Relaxed structures: Cmcm YGe(001) on P63/mmc Mg(0001)

3 cells of YGe(001) on 8 of Mg(0001), with [3-10] along [5-4-10]; the film is strained by +1.9% and −2.0% in the plane and +0.7% along its normal. The learned potential PET-MAD placed the film on the substrate, for up to three pairs of terminations. DFT then relaxed up to 6 Å on each side of the interface, with the rest of the substrate held and the rest of the film rigid, and the same atoms of each slab alone.

The interface (18 Ge, 40 Mg and 18 Y atoms), relaxed in r2SCAN+rVV10:
76
Lattice="-1.5709 8.1625 0 -7.8544 -2.7208 0 0 0 38.4" pbc="T T F"
Mg -6.283 -1.814 7.684
Mg -7.854 0.907 7.684
Mg -4.713 0.907 7.684
Mg -1.571 0.907 7.684
Mg -6.283 3.628 7.684
Mg -3.142 3.628 7.684
Mg -4.713 6.349 7.684
Mg -1.571 6.349 7.684
Mg -7.853 -0.908 10.301
Mg -4.711 -0.908 10.301
Mg -6.282 1.813 10.301
Mg -3.14 1.813 10.301
Mg -7.853 4.534 10.301
Mg -4.711 4.534 10.301
Mg -1.57 4.534 10.301
Mg -3.14 7.255 10.301
Mg -6.283 -1.814 12.898
Mg -7.854 0.907 12.898
Mg -4.713 0.907 12.898
Mg -1.571 0.907 12.898
Mg -6.283 3.628 12.898
Mg -3.142 3.628 12.898
Mg -4.713 6.349 12.898
Mg -1.571 6.349 12.898
Mg -4.78 -0.914 15.315
Mg -3.169 1.875 15.316
Mg -3.144 7.257 15.374
Mg -7.894 4.544 15.534
Mg -1.599 4.563 15.534
Mg -6.24 1.788 15.637
Mg -7.965 -0.935 15.737
Mg -4.744 4.644 15.74
Mg -3.224 0.045 17.617
Mg -5.914 -1.423 18.148
Mg -3.298 3.109 18.149
Mg -7.928 1.057 18.182
Mg -6.452 3.611 18.184
Mg -1.763 6.458 18.194
Mg -1.048 1.175 19.296
Mg -4.685 5.759 19.297
Ge -7.065 -0.144 20.685
Y -4.157 0.584 20.668
Ge -4.98 3.467 20.686
Ge -2.85 7.085 20.764
Y -1.939 4.176 20.853
Y -7.73 5.03 20.853
Y -0.914 1.132 22.74
Y -6.66 2.029 22.728
Y -4.581 5.665 22.74
Ge -5.582 -1 22.765
Ge -3.497 2.61 22.765
Ge -1.407 6.252 22.82
Ge -7.227 -0.057 24.762
Y -4.071 0.534 24.752
Ge -5.136 3.565 24.762
Y -1.982 4.152 24.765
Y -7.731 5.079 24.765
Ge -3.064 7.209 24.778
Ge -5.633 -0.983 26.748
Ge -3.538 2.644 26.748
Ge -1.444 6.272 26.748
Y -0.93 1.14 26.764
Y -6.689 2.047 26.764
Y -4.595 5.675 26.764
Ge -7.256 -0.044 28.785
Y -4.109 0.556 28.806
Ge -5.161 3.584 28.785
Y -2.015 4.184 28.806
Y -7.774 5.091 28.806
Ge -3.067 7.212 28.785
Ge -5.872 -0.841 30.808
Y -0.901 1.126 30.762
Y -6.661 2.033 30.762
Ge -3.778 2.787 30.808
Y -4.567 5.661 30.762
Ge -1.683 6.414 30.808

The strained slab of Cmcm YGe(001) alone (18 Ge and 18 Y atoms), relaxed in r2SCAN+rVV10:
36
Lattice="-1.5709 8.1625 0 -7.8544 -2.7208 0 0 0 24" pbc="T T F"
Ge -7.049 -0.166 6.935
Ge -4.954 3.462 6.935
Ge -2.859 7.089 6.935
Y -4.168 0.59 7.015
Y -2.072 4.217 7.015
Y -7.833 5.125 7.015
Ge -5.726 -0.929 8.979
Y -0.983 1.169 8.966
Y -6.743 2.077 8.966
Ge -3.632 2.699 8.979
Y -4.648 5.705 8.965
Ge -1.537 6.327 8.979
Ge -7.316 -0.011 10.997
Y -4.134 0.57 10.991
Ge -5.221 3.617 10.997
Y -2.04 4.198 10.991
Y -7.8 5.105 10.991
Ge -3.127 7.245 10.997
Ge -5.698 -0.946 12.976
Y -0.995 1.177 12.992
Y -6.755 2.084 12.992
Ge -3.604 2.682 12.976
Y -4.661 5.712 12.992
Ge -1.509 6.309 12.976
Ge -7.321 -0.007 15.013
Y -4.175 0.593 15.034
Ge -5.227 3.621 15.013
Y -2.08 4.221 15.034
Y -7.84 5.128 15.034
Ge -3.132 7.249 15.013
Ge -5.938 -0.804 17.035
Y -0.967 1.163 16.99
Y -6.727 2.07 16.99
Ge -3.844 2.824 17.035
Y -4.632 5.698 16.99
Ge -1.749 6.451 17.035
